Relaxed structures from a DFT study of V on Si's site at the Si core of the basal 30° Shockley partial in SiC (P63mc)

They can include metastable forms and reference structures, such as a clean host or a free molecule. Learned potentials proposed many of the starting structures, and made any amorphous part.

The defect in the dipole's cell (C448Si447V, net moment 1 μB), relaxed in r2SCAN:
896
Lattice="19.1785 -20.1684 -0.681 18.2296 20.1684 0.7312 0 0 12.3107" pbc="T T T"
Si 11.869 0.265 0.047
Si 20.818 -2.199 0.133
C 15.396 -0.33 0.088
C 17.27 -17.956 0.191
Si 20.835 -17.332 0.194
C 20.887 -15.442 0.249
C 20.897 -5.353 0.242
Si 19.105 -4.729 0.229
C 19.052 -2.833 0.159
C 24.433 -2.798 0.186
Si 15.492 -2.219 0.194
Si 26.212 -2.143 0.197
C 15.552 -15.434 0.289
Si 19.113 -14.808 0.261
C 19.141 -12.913 0.292
C 24.501 -12.927 0.313
Si 15.584 -12.288 0.327
Si 20.925 -12.29 0.292
C 15.592 -10.403 0.327
C 20.932 -10.398 0.303
Si 17.369 -9.772 0.303
Si 22.713 -9.763 0.323
C 17.362 -7.879 0.285
C 22.706 -7.861 0.316
Si 15.582 -7.26 0.3
Si 20.918 -7.244 0.283
C 15.562 -5.375 0.272
Si 13.782 -4.756 0.312
Si 24.472 -4.697 0.277
C 13.742 -2.862 0.276
Si 10.25 -2.318 0.337
C 13.805 -12.903 0.368
C 10.257 -10.39 0.429
C 26.287 -10.404 0.383
Si 12.036 -9.774 0.378
Si 28.07 -9.77 0.449
C 12.033 -7.892 0.358
Si 10.253 -7.285 0.419
Si 26.283 -7.216 0.391
C 10.249 -5.413 0.422
C 26.277 -5.306 0.357
C 28.066 -7.857 0.475
Si 8.479 -4.785 0.496
Si 29.889 -4.693 0.539
C 8.486 -2.906 0.535
C 31.668 -5.346 0.592
C 29.923 -2.778 0.593
Si 4.997 -2.221 0.649
Si 8.667 0.248 0.591
C 3.219 -2.844 0.664
Si 31.752 -2.185 0.679
C 5.073 -0.327 0.747
C 31.907 -0.312 0.809
Si 3.325 0.313 0.776
Si 35.418 0.322 0.832
V 30.007 0.263 0.928
C 3.425 2.203 0.872
Si 7.05 2.787 0.937
C 8.848 2.115 0.989
Si 33.739 2.846 0.963
C 7.09 4.685 0.995
Si 5.303 5.338 0.964
Si 7.112 7.859 1.04
C 30.194 2.282 1.069
Si 10.698 5.296 1.121
Si 32.016 5.373 1.077
C 10.69 7.211 1.123
Si 28.48 2.98 1.152
C 28.481 4.837 1.172
Si 26.706 5.426 1.245
C 26.705 7.302 1.235
Si 12.473 7.852 1.205
Si 28.487 7.905 1.176
C 12.464 9.753 1.214
Si 24.926 10.4 1.229
C 24.928 12.281 1.224
Si 12.47 12.925 1.245
C 24.996 2.256 1.319
C 12.498 4.683 1.258
C 23.181 4.755 1.324
Si 16.078 5.35 1.328
Si 21.404 5.374 1.344
C 16.053 7.246 1.283
C 21.383 7.265 1.31
Si 17.828 7.876 1.304
Si 23.153 7.898 1.286
C 17.818 9.765 1.292
C 23.149 9.777 1.267
Si 14.248 10.39 1.26
Si 19.596 10.4 1.292
C 14.251 12.292 1.28
C 19.603 12.293 1.299
Si 17.826 12.916 1.307
Si 23.158 12.909 1.27
C 17.851 14.806 1.337
C 23.173 14.792 1.3
Si 16.079 15.44 1.335
Si 21.409 15.431 1.336
Si 25.065 0.359 1.441
C 14.342 2.19 1.423
C 19.707 2.216 1.429
Si 12.525 2.786 1.354
Si 17.918 2.837 1.428
Si 23.221 2.867 1.374
C 17.866 4.726 1.359
C 16.129 17.335 1.395
Si 17.92 17.965 1.414
C 23.34 -0.297 1.526
Si 19.807 0.321 1.536
C 18.001 19.86 1.493
C 18.06 -0.321 1.575
Si 14.453 0.298 1.601
C 19.931 -17.959 1.719
Si 18.167 -17.328 1.738
C 16.394 -2.846 1.733
C 21.729 -2.822 1.695
Si 18.15 -2.21 1.686
Si 23.5 -2.181 1.689
C 12.664 -0.352 1.694
C 18.216 -15.438 1.794
Si 16.446 -14.804 1.827
Si 21.792 -14.815 1.797
C 21.819 -12.916 1.828
Si 18.252 -12.289 1.836
Si 23.606 -12.294 1.85
C 18.26 -10.401 1.841
Si 20.038 -9.768 1.838
C 14.694 -7.88 1.848
C 20.03 -7.871 1.824
Si 18.248 -7.252 1.817
C 18.225 -5.364 1.78
C 23.581 -5.334 1.818
Si 16.441 -4.739 1.793
Si 21.781 -4.718 1.775
C 27.198 -2.728 1.815
Si 12.829 -2.234 1.808
C 16.471 -12.911 1.857
Si 12.924 -12.274 1.918
C 12.928 -10.396 1.909
C 23.609 -10.397 1.868
Si 14.702 -9.771 1.869
Si 25.393 -9.762 1.913
C 25.386 -7.85 1.919
Si 12.913 -7.266 1.884
Si 23.597 -7.231 1.86
C 12.894 -5.379 1.868
Si 11.114 -4.758 1.944
Si 27.186 -4.661 1.902
Si 9.364 -9.774 1.977
C 9.362 -7.898 1.963
Si 7.589 -7.276 2.023
Si 28.965 -7.225 2.031
C 7.597 -5.4 2.045
C 28.974 -5.316 2.047
C 11.067 -2.832 1.951
Si 5.838 -4.75 2.105
Si 7.665 -2.259 2.117
Si 32.579 -4.721 2.156
C 5.876 -2.856 2.162
C 32.627 -2.825 2.222
Si 2.347 -2.208 2.214
Si 29.031 -2.175 2.158
C 7.827 -0.367 2.195
Si 34.426 -2.197 2.26
C 2.419 -0.313 2.291
Si 0.666 0.319 2.313
Si 6.025 0.287 2.276
C 34.512 -0.302 2.36
Si 32.745 0.338 2.391
Si 27.636 0.551 2.388
C 6.126 2.175 2.444
Si 4.344 2.82 2.429
C 32.846 2.224 2.5
C 4.394 4.713 2.487
C 29.206 -0.328 2.612
Si 9.781 2.727 2.619
Si 31.096 2.872 2.582
C 9.792 4.645 2.625
C 31.128 4.762 2.63
Si 8.001 5.309 2.558
C 8.008 7.221 2.584
C 27.609 2.369 2.709
Si 29.37 5.422 2.7
C 29.376 7.299 2.708
Si 9.793 7.848 2.652
C 9.787 9.754 2.678
Si 11.569 10.392 2.744
Si 25.845 2.922 2.83
C 25.824 4.794 2.802
Si 13.396 5.329 2.799
Si 24.052 5.399 2.848
C 13.376 7.23 2.759
C 24.042 7.284 2.823
Si 15.154 7.866 2.81
Si 20.493 7.885 2.847
Si 25.816 7.906 2.78
C 15.144 9.759 2.805
C 20.486 9.771 2.83
C 25.815 9.779 2.761
Si 16.925 10.395 2.828
Si 22.262 10.403 2.81
C 11.568 12.3 2.769
C 16.931 12.292 2.841
C 22.267 12.291 2.811
Si 15.151 12.916 2.828
Si 20.495 12.915 2.838
C 11.608 2.135 2.896
C 22.356 2.231 2.933
C 15.192 4.713 2.868
C 20.527 4.736 2.895
Si 18.745 5.361 2.891
C 18.721 7.255 2.85
C 15.176 14.808 2.859
C 20.516 14.802 2.869
Si 18.748 15.437 2.885
C 18.794 17.33 2.942
C 26.042 -0.244 2.98
Si 22.445 0.336 3.048
C 17.039 2.206 2.976
Si 15.24 2.824 2.95
Si 20.577 2.848 2.954
C 15.405 -0.334 3.132
C 20.7 -0.311 3.094
Si 17.151 0.31 3.089
C 19.05 -2.834 3.24
Si 20.814 -2.199 3.214
C 17.271 -17.955 3.269
Si 20.836 -17.333 3.27
C 20.888 -15.442 3.326
Si 19.114 -14.809 3.337
C 15.563 -5.375 3.347
C 20.895 -5.353 3.321
Si 19.104 -4.729 3.308
C 13.743 -2.867 3.333
C 24.446 -2.787 3.262
Si 15.492 -2.222 3.259
Si 26.232 -2.118 3.28
Si 11.793 0.255 3.295
C 15.554 -15.431 3.366
C 13.808 -12.898 3.448
C 19.141 -12.913 3.369
C 24.499 -12.924 3.391
Si 15.586 -12.286 3.404
Si 20.925 -12.29 3.369
C 15.593 -10.402 3.402
C 20.932 -10.398 3.38
Si 17.369 -9.771 3.38
Si 22.713 -9.764 3.401
C 12.033 -7.892 3.435
C 17.362 -7.878 3.361
C 22.705 -7.863 3.394
Si 15.583 -7.261 3.377
Si 20.917 -7.244 3.362
C 26.28 -5.301 3.433
Si 13.783 -4.758 3.385
Si 24.477 -4.69 3.355
C 10.256 -10.388 3.508
C 26.288 -10.405 3.461
Si 12.037 -9.773 3.454
Si 28.07 -9.769 3.526
Si 10.253 -7.286 3.487
Si 26.284 -7.214 3.467
C 10.248 -5.415 3.493
C 28.066 -7.856 3.551
Si 8.476 -4.79 3.585
Si 29.895 -4.705 3.624
C 8.474 -2.917 3.646
Si 10.229 -2.316 3.598
C 31.672 -5.353 3.671
C 3.22 -2.844 3.735
C 29.939 -2.808 3.693
Si 4.999 -2.221 3.718
Si 31.75 -2.186 3.77
C 5.082 -0.327 3.791
Si 3.329 0.312 3.832
Si 8.594 0.262 3.84
C 31.864 -0.291 3.934
Si 35.421 0.323 3.91
C 3.428 2.202 3.947
Si 7.036 2.802 4.022
Si 33.742 2.849 4.04
Si 5.3 5.343 4.042
Si 30.116 0.362 4.055
C 8.813 2.138 4.085
C 30.207 2.248 4.127
C 7.082 4.695 4.074
Si 7.111 7.859 4.117
C 10.219 -0.506 4.16
Si 28.474 2.929 4.236
C 28.485 4.803 4.249
Si 10.7 5.296 4.196
Si 32.021 5.382 4.155
C 10.691 7.211 4.199
C 12.504 4.688 4.329
Si 26.711 5.417 4.323
C 26.709 7.296 4.312
Si 12.473 7.852 4.282
Si 28.487 7.908 4.254
C 12.465 9.753 4.292
C 23.149 9.777 4.344
Si 14.249 10.389 4.338
Si 24.926 10.401 4.306
C 24.929 12.283 4.301
Si 12.472 12.921 4.323
Si 23.158 12.91 4.345
C 24.996 2.263 4.395
Si 12.538 2.796 4.425
C 17.865 4.725 4.437
C 23.181 4.755 4.402
Si 16.076 5.348 4.406
Si 21.404 5.374 4.421
C 16.052 7.245 4.361
C 21.383 7.266 4.388
Si 17.828 7.876 4.382
Si 23.153 7.898 4.363
C 17.818 9.765 4.369
Si 19.596 10.399 4.37
C 14.253 12.29 4.357
C 19.603 12.293 4.377
Si 17.827 12.915 4.385
C 17.852 14.805 4.415
C 23.174 14.793 4.373
Si 16.08 15.439 4.412
Si 21.409 15.432 4.411
Si 25.111 0.373 4.5
C 14.358 2.191 4.495
C 19.705 2.215 4.509
Si 17.916 2.835 4.507
Si 23.223 2.867 4.45
C 16.131 17.335 4.471
Si 17.921 17.965 4.491
C 23.363 -0.288 4.588
Si 19.798 0.32 4.616
C 18.002 19.86 4.57
C 18.042 -0.32 4.656
Si 14.538 0.297 4.663
C 19.935 -17.96 4.796
Si 18.169 -17.329 4.816
C 16.383 -2.842 4.811
C 21.733 -2.82 4.77
Si 18.143 -2.209 4.765
Si 23.505 -2.174 4.762
C 12.848 -0.367 4.751
C 18.217 -15.439 4.872
Si 16.448 -14.804 4.905
Si 21.789 -14.811 4.875
C 16.471 -12.91 4.935
C 21.817 -12.914 4.906
Si 18.252 -12.289 4.914
Si 23.606 -12.294 4.928
C 18.259 -10.401 4.918
C 23.609 -10.397 4.946
Si 14.707 -9.776 4.946
Si 20.038 -9.768 4.916
C 14.705 -7.893 4.926
C 20.029 -7.871 4.902
Si 18.246 -7.252 4.895
Si 23.597 -7.231 4.936
C 12.928 -5.418 4.945
C 18.222 -5.363 4.859
C 23.582 -5.335 4.892
Si 16.436 -4.737 4.872
Si 21.783 -4.717 4.851
C 27.199 -2.728 4.893
Si 12.874 -2.261 4.882
Si 12.925 -12.272 4.995
C 12.928 -10.395 4.987
Si 25.393 -9.761 4.99
C 9.365 -7.89 5.042
C 25.387 -7.849 4.995
Si 12.93 -7.286 4.962
Si 11.154 -4.837 5.018
Si 27.189 -4.658 4.979
C 11.168 -3.008 5.02
Si 9.365 -9.77 5.055
Si 7.588 -7.277 5.102
Si 28.964 -7.228 5.109
C 7.59 -5.405 5.125
C 28.972 -5.324 5.126
Si 5.828 -4.756 5.183
Si 32.583 -4.724 5.233
C 5.843 -2.869 5.242
Si 7.602 -2.251 5.198
Si 29.026 -2.143 5.222
C 32.638 -2.829 5.298
Si 2.354 -2.208 5.291
Si 34.435 -2.2 5.338
C 7.615 -0.358 5.295
C 2.438 -0.313 5.367
C 34.532 -0.306 5.437
Si 0.675 0.318 5.39
Si 5.929 0.303 5.367
C 29.169 -0.261 5.546
Si 32.782 0.333 5.469
C 6.101 2.188 5.524
Si 4.333 2.832 5.508
C 32.852 2.223 5.576
C 4.388 4.721 5.565
Si 8.003 5.309 5.635
Si 9.8 2.74 5.686
Si 31.101 2.871 5.652
C 9.797 4.652 5.701
C 31.129 4.757 5.699
C 8.008 7.221 5.662
Si 9.793 7.848 5.729
C 27.592 2.373 5.784
Si 29.373 5.422 5.769
C 13.374 7.228 5.838
C 29.377 7.298 5.781
C 9.787 9.754 5.755
C 25.816 9.78 5.838
Si 11.569 10.391 5.821
C 11.569 12.298 5.847
C 10.245 -0.515 5.899
Si 25.838 2.929 5.905
C 15.19 4.712 5.948
C 25.822 4.798 5.881
Si 13.394 5.325 5.88
Si 24.051 5.401 5.925
C 18.722 7.255 5.928
C 24.042 7.285 5.9
Si 15.154 7.865 5.888
Si 20.494 7.885 5.925
Si 25.818 7.905 5.856
C 15.143 9.758 5.883
C 20.486 9.771 5.908
Si 16.925 10.394 5.906
Si 22.262 10.403 5.888
C 16.932 12.29 5.919
C 22.268 12.292 5.889
Si 15.153 12.914 5.906
Si 20.495 12.916 5.916
C 15.179 14.806 5.936
C 20.518 14.803 5.946
C 25.95 -0.285 6.046
C 11.639 2.154 5.956
C 22.361 2.23 6.011
Si 15.236 2.823 6.031
Si 20.579 2.847 6.032
C 20.529 4.736 5.972
Si 18.746 5.361 5.968
Si 18.749 15.437 5.963
C 18.797 17.332 6.02
Si 22.459 0.336 6.117
C 17.036 2.206 6.058
C 15.396 -0.33 6.243
C 20.709 -0.311 6.167
Si 11.869 0.265 6.202
Si 17.147 0.311 6.188
Si 27.593 0.554 6.152
C 17.272 -17.956 6.346
Si 20.835 -17.332 6.349
C 19.052 -2.833 6.314
C 24.432 -2.801 6.339
Si 15.492 -2.219 6.349
Si 20.817 -2.199 6.289
Si 26.208 -2.138 6.35
C 15.554 -15.433 6.444
C 20.888 -15.442 6.404
Si 19.114 -14.808 6.416
C 19.141 -12.913 6.447
Si 20.925 -12.29 6.447
C 17.362 -7.878 6.44
Si 20.918 -7.244 6.439
C 15.562 -5.375 6.428
C 20.896 -5.353 6.397
Si 19.105 -4.729 6.385
Si 24.472 -4.697 6.432
C 13.742 -2.862 6.432
C 13.806 -12.902 6.525
C 24.501 -12.927 6.469
Si 15.585 -12.287 6.483
C 15.593 -10.403 6.482
C 20.932 -10.398 6.458
C 26.287 -10.405 6.538
Si 12.037 -9.774 6.534
Si 17.369 -9.771 6.458
Si 22.713 -9.763 6.478
C 12.033 -7.892 6.513
C 22.705 -7.862 6.471
Si 15.582 -7.26 6.455
Si 26.284 -7.214 6.544
C 26.28 -5.301 6.51
Si 13.782 -4.755 6.468
Si 10.25 -2.318 6.492
C 10.257 -10.39 6.585
Si 28.07 -9.771 6.604
C 28.065 -7.859 6.629
Si 10.253 -7.285 6.574
C 10.249 -5.413 6.577
C 31.673 -5.353 6.747
Si 8.479 -4.784 6.651
Si 29.896 -4.702 6.693
C 8.486 -2.906 6.69
Si 8.667 0.248 6.746
C 3.219 -2.844 6.819
C 29.942 -2.807 6.75
Si 4.997 -2.221 6.804
Si 31.756 -2.192 6.84
C 5.074 -0.327 6.902
Si 3.325 0.312 6.93
C 31.889 -0.297 6.987
Si 35.426 0.322 6.989
C 3.426 2.203 7.027
Si 30.155 0.346 7.067
C 8.848 2.114 7.144
Si 7.05 2.787 7.092
Si 33.743 2.847 7.119
Si 5.303 5.338 7.119
C 30.208 2.245 7.189
C 7.09 4.685 7.15
Si 32.019 5.377 7.232
Si 7.111 7.859 7.195
Si 28.484 2.971 7.304
C 28.492 4.827 7.324
Si 10.698 5.296 7.277
C 10.69 7.211 7.278
Si 28.488 7.905 7.331
C 12.498 4.683 7.413
Si 26.711 5.421 7.4
C 16.053 7.245 7.438
C 26.709 7.298 7.39
Si 12.473 7.852 7.36
Si 23.154 7.897 7.441
C 12.465 9.752 7.369
C 17.818 9.765 7.447
C 23.149 9.777 7.422
Si 14.249 10.389 7.415
Si 19.596 10.399 7.448
Si 24.926 10.4 7.385
C 14.253 12.29 7.435
C 24.928 12.281 7.379
Si 12.472 12.921 7.4
Si 23.158 12.909 7.425
C 25.001 2.251 7.476
Si 12.525 2.786 7.509
Si 23.225 2.865 7.53
C 17.866 4.726 7.515
C 23.183 4.752 7.48
Si 16.078 5.349 7.483
Si 21.405 5.373 7.5
C 21.384 7.265 7.466
Si 17.828 7.876 7.46
C 19.603 12.292 7.454
Si 17.827 12.915 7.462
C 17.852 14.805 7.492
C 23.173 14.792 7.455
Si 16.081 15.438 7.491
Si 21.409 15.431 7.491
Si 25.079 0.351 7.596
C 14.342 2.19 7.578
C 19.708 2.216 7.585
Si 17.919 2.837 7.583
C 16.133 17.333 7.551
Si 17.923 17.964 7.569
C 18.006 19.859 7.647
C 18.062 -0.321 7.732
C 23.346 -0.298 7.684
Si 19.81 0.321 7.692
C 21.729 -2.823 7.85
Si 18.151 -2.21 7.842
Si 23.5 -2.183 7.843
C 12.664 -0.352 7.85
Si 14.453 0.298 7.756
C 19.932 -17.959 7.874
Si 18.168 -17.328 7.894
C 18.216 -15.438 7.95
C 18.226 -5.364 7.936
Si 16.441 -4.739 7.949
Si 21.781 -4.718 7.93
C 16.394 -2.846 7.888
Si 16.447 -14.804 7.982
Si 21.792 -14.815 7.952
C 16.471 -12.912 8.013
C 21.819 -12.916 7.984
Si 18.252 -12.289 7.991
Si 23.606 -12.295 8.005
C 18.26 -10.401 7.996
C 23.609 -10.397 8.023
Si 14.702 -9.771 8.024
Si 20.038 -9.768 7.994
C 14.694 -7.88 8.003
C 20.03 -7.872 7.98
Si 12.913 -7.266 8.04
Si 18.247 -7.253 7.972
Si 23.597 -7.232 8.014
C 12.894 -5.379 8.023
C 23.58 -5.336 7.972
C 27.206 -2.724 7.966
Si 12.829 -2.234 7.963
Si 12.924 -12.275 8.074
C 12.928 -10.397 8.065
Si 9.364 -9.774 8.132
Si 25.393 -9.762 8.067
C 9.362 -7.898 8.119
C 25.386 -7.851 8.072
Si 11.114 -4.758 8.1
Si 27.19 -4.659 8.055
C 11.067 -2.832 8.106
Si 7.589 -7.276 8.178
Si 28.964 -7.229 8.185
C 7.597 -5.4 8.201
C 28.974 -5.325 8.199
Si 5.838 -4.75 8.26
Si 32.581 -4.724 8.31
C 5.876 -2.856 8.318
Si 7.665 -2.259 8.272
Si 29.055 -2.162 8.284
C 32.633 -2.828 8.377
Si 2.348 -2.208 8.369
Si 34.433 -2.201 8.417
C 7.826 -0.367 8.35
C 2.421 -0.314 8.446
Si 6.025 0.287 8.431
C 34.528 -0.306 8.515
Si 0.67 0.319 8.468
Si 27.643 0.545 8.51
C 29.285 -0.298 8.583
Si 32.771 0.329 8.551
C 6.126 2.175 8.599
Si 4.344 2.82 8.584
C 4.395 4.713 8.642
C 32.849 2.219 8.653
Si 31.097 2.862 8.73
Si 8.001 5.309 8.714
C 8.008 7.221 8.739
Si 9.781 2.727 8.774
C 9.792 4.645 8.78
C 31.127 4.751 8.776
Si 9.793 7.848 8.807
C 9.787 9.754 8.833
C 27.624 2.366 8.867
Si 29.372 5.418 8.855
C 13.376 7.23 8.915
C 29.377 7.296 8.862
Si 25.818 7.904 8.935
C 25.815 9.778 8.916
Si 11.569 10.39 8.899
C 11.569 12.298 8.924
Si 25.856 2.917 8.984
C 15.192 4.713 9.023
C 25.829 4.79 8.957
Si 13.396 5.329 8.954
Si 18.746 5.361 9.046
Si 24.056 5.397 9.003
C 18.721 7.255 9.006
C 24.044 7.282 8.978
Si 15.154 7.865 8.965
Si 20.494 7.884 9.002
C 15.144 9.758 8.961
C 20.486 9.77 8.985
Si 16.925 10.394 8.983
Si 22.262 10.403 8.966
C 16.932 12.291 8.996
C 22.267 12.291 8.967
Si 15.153 12.914 8.984
Si 20.495 12.915 8.994
C 15.178 14.806 9.014
C 20.516 14.802 9.024
Si 18.749 15.436 9.041
C 11.608 2.135 9.052
C 17.039 2.206 9.132
C 22.359 2.229 9.089
Si 15.24 2.824 9.106
Si 20.578 2.847 9.11
C 20.528 4.736 9.05
C 18.795 17.33 9.098
C 26.06 -0.252 9.152
Si 17.151 0.311 9.245
Si 22.453 0.335 9.205
C 15.405 -0.334 9.287
C 20.705 -0.311 9.251
C 17.272 -17.955 9.423
Si 20.836 -17.333 9.426
C 19.051 -2.833 9.395
C 24.445 -2.79 9.414
Si 15.492 -2.222 9.414
Si 20.816 -2.199 9.369
Si 26.233 -2.126 9.432
C 15.553 -15.433 9.521
C 20.888 -15.442 9.482
Si 19.114 -14.809 9.493
C 19.141 -12.913 9.525
C 24.499 -12.924 9.546
Si 20.925 -12.29 9.524
C 20.932 -10.398 9.535
Si 17.369 -9.772 9.535
C 17.362 -7.879 9.516
C 22.705 -7.863 9.55
Si 15.583 -7.261 9.532
Si 20.918 -7.245 9.517
C 15.563 -5.376 9.502
C 20.896 -5.354 9.476
Si 13.783 -4.758 9.54
Si 19.104 -4.729 9.464
Si 24.477 -4.693 9.508
C 13.743 -2.867 9.488
Si 11.792 0.255 9.451
C 13.806 -12.905 9.602
Si 15.585 -12.289 9.559
C 15.592 -10.404 9.557
C 26.287 -10.405 9.616
Si 12.037 -9.774 9.61
Si 22.713 -9.764 9.556
C 12.033 -7.892 9.59
Si 10.252 -7.286 9.642
Si 26.283 -7.217 9.62
C 10.248 -5.416 9.648
C 26.279 -5.308 9.583
C 10.256 -10.389 9.663
Si 28.07 -9.77 9.682
C 28.066 -7.858 9.706
Si 8.476 -4.79 9.74
C 31.672 -5.356 9.825
Si 29.893 -4.71 9.77
C 8.474 -2.917 9.801
C 29.936 -2.821 9.828
Si 10.229 -2.316 9.753
C 3.22 -2.844 9.891
Si 4.999 -2.221 9.874
Si 31.747 -2.19 9.921
C 5.083 -0.327 9.946
Si 3.329 0.312 9.988
Si 8.594 0.262 9.996
C 31.869 -0.298 10.074
Si 30.112 0.344 10.129
Si 35.429 0.322 10.065
C 3.428 2.202 10.102
C 8.812 2.138 10.24
Si 7.036 2.802 10.177
Si 33.741 2.847 10.197
C 7.082 4.695 10.23
Si 5.3 5.343 10.197
C 10.218 -0.506 10.315
C 30.208 2.233 10.272
Si 32.017 5.371 10.311
Si 7.111 7.859 10.272
Si 28.481 2.926 10.389
C 28.488 4.802 10.406
Si 10.7 5.296 10.351
C 10.691 7.211 10.354
Si 12.473 7.852 10.438
Si 28.488 7.906 10.41
C 12.465 9.752 10.447
C 25.002 2.261 10.55
C 12.504 4.688 10.485
Si 26.714 5.415 10.478
C 16.052 7.245 10.517
C 21.384 7.265 10.543
C 26.71 7.295 10.468
Si 17.828 7.876 10.537
Si 23.154 7.897 10.518
C 17.818 9.765 10.525
C 23.149 9.777 10.499
Si 14.249 10.389 10.493
Si 19.596 10.399 10.525
Si 24.926 10.401 10.461
C 14.253 12.289 10.513
C 19.603 12.292 10.532
C 24.929 12.282 10.456
Si 12.472 12.92 10.478
Si 17.827 12.915 10.54
Si 23.158 12.91 10.501
C 23.174 14.793 10.528
Si 12.538 2.796 10.581
Si 23.227 2.866 10.605
C 17.865 4.725 10.593
C 23.183 4.753 10.557
Si 16.076 5.348 10.561
Si 21.405 5.373 10.576
C 17.852 14.804 10.571
Si 16.081 15.438 10.569
Si 21.409 15.432 10.566
C 16.133 17.333 10.629
Si 17.922 17.964 10.647
C 23.375 -0.29 10.75
Si 25.127 0.371 10.662
C 14.358 2.191 10.65
C 19.705 2.215 10.663
Si 17.916 2.835 10.662
C 18.008 19.859 10.725
C 18.043 -0.32 10.811
Si 14.538 0.297 10.818
Si 19.798 0.32 10.771
C 21.735 -2.82 10.926
Si 18.144 -2.209 10.92
Si 23.508 -2.176 10.917
C 12.848 -0.367 10.906
C 19.934 -17.96 10.952
Si 18.168 -17.329 10.972
C 18.216 -15.439 11.027
Si 21.789 -14.811 11.031
Si 18.246 -7.252 11.05
C 18.222 -5.364 11.014
C 23.582 -5.335 11.048
Si 16.436 -4.737 11.027
Si 21.784 -4.717 11.007
C 16.384 -2.842 10.967
C 27.177 -2.756 11.044
Si 12.874 -2.261 11.037
Si 16.446 -14.805 11.06
C 16.471 -12.912 11.09
C 21.817 -12.914 11.062
Si 18.251 -12.29 11.069
Si 23.606 -12.294 11.084
C 12.928 -10.396 11.142
C 18.259 -10.401 11.074
C 23.609 -10.397 11.102
Si 14.707 -9.777 11.102
Si 20.038 -9.768 11.071
Si 25.393 -9.762 11.145
C 14.705 -7.893 11.081
C 20.029 -7.872 11.057
Si 12.93 -7.286 11.118
Si 23.597 -7.232 11.091
C 12.928 -5.418 11.1
Si 27.179 -4.671 11.132
Si 12.924 -12.275 11.15
Si 9.365 -9.77 11.21
C 9.364 -7.89 11.197
C 25.387 -7.85 11.15
Si 11.154 -4.837 11.174
C 11.168 -3.008 11.176
Si 7.588 -7.277 11.257
Si 28.964 -7.227 11.264
C 7.59 -5.405 11.281
C 28.97 -5.322 11.28
Si 5.828 -4.756 11.338
Si 28.993 -2.174 11.328
Si 32.581 -4.724 11.386
C 5.843 -2.869 11.397
C 32.633 -2.831 11.449
Si 7.602 -2.251 11.354
Si 2.354 -2.208 11.447
Si 34.432 -2.198 11.492
C 7.615 -0.358 11.45
C 2.438 -0.313 11.524
C 29.095 -0.32 11.518
Si 0.675 0.318 11.546
Si 5.929 0.303 11.523
C 34.535 -0.305 11.583
Si 32.777 0.332 11.617
C 6.101 2.188 11.679
C 32.851 2.221 11.731
Si 4.333 2.832 11.664
C 4.388 4.721 11.72
Si 9.8 2.74 11.842
Si 31.092 2.843 11.816
Si 8.003 5.31 11.791
C 8.008 7.221 11.817
C 27.595 2.375 11.941
C 9.797 4.652 11.857
C 31.124 4.744 11.856
Si 29.371 5.419 11.927
C 29.377 7.296 11.937
Si 9.793 7.848 11.885
C 9.787 9.754 11.911
C 25.822 4.799 12.037
Si 13.394 5.325 12.035
C 13.374 7.228 11.994
Si 15.154 7.865 12.043
Si 25.817 7.906 12.011
C 15.143 9.758 12.039
C 25.816 9.781 11.992
Si 11.569 10.391 11.977
Si 22.262 10.403 12.043
C 11.568 12.299 12.002
C 22.268 12.292 12.044
C 10.245 -0.515 12.055
C 11.639 2.154 12.111
Si 25.84 2.93 12.06
C 15.19 4.713 12.104
C 20.529 4.736 12.127
Si 18.746 5.361 12.123
Si 24.051 5.401 12.08
C 18.722 7.255 12.083
C 24.042 7.285 12.055
Si 20.494 7.885 12.08
C 20.486 9.771 12.063
Si 16.925 10.394 12.061
C 16.931 12.291 12.074
Si 15.152 12.915 12.061
Si 20.495 12.916 12.071
C 15.177 14.806 12.092
C 20.517 14.803 12.102
Si 18.749 15.437 12.119
C 25.974 -0.278 12.229
C 17.036 2.206 12.213
C 22.36 2.23 12.164
Si 15.236 2.823 12.186
Si 20.579 2.847 12.186
C 18.797 17.332 12.176
C 20.708 -0.311 12.321
Si 17.146 0.311 12.342
Si 22.458 0.336 12.271
Si 27.632 0.552 12.258
